Relaxed surfaces of NSY2 (R-3m)

Miller indices refer to the conventional cell with roughly a = 3.6 Å, c = 18.2 Å. A slab's termination, or an adsorbate's site, needn't be the most stable one. Unless it was free, the lattice is the bulk crystal's, which may come from another functional.

A (10-14) slab (6 N, 6 S and 12 Y atoms), relaxed in r2SCAN:
24
Lattice="3.6255 0 0 0 7.5031 0 0 0 28.6114" pbc="T T F"
S 1.813 1.941 7.534
Y 0 4.089 7.811
N 1.813 5.658 7.934
Y 0 7.379 8.014
Y 1.813 5.847 10.322
N 0 0.007 10.364
S 0 3.74 10.41
Y 1.813 1.654 10.458
Y 0 0.112 12.825
N 1.813 1.768 13.016
S 1.813 5.512 13.038
Y 0 3.416 13.142
Y 1.813 1.839 15.469
N 0 3.488 15.595
S 0 7.247 15.574
Y 1.813 5.144 15.787
S 1.813 1.516 18.202
Y 0 3.602 18.154
N 1.813 5.248 18.247
Y 0 6.911 18.29
Y 1.813 5.379 20.598
N 0 7.101 20.677
Y 1.813 1.166 20.801
S 0 3.315 21.077
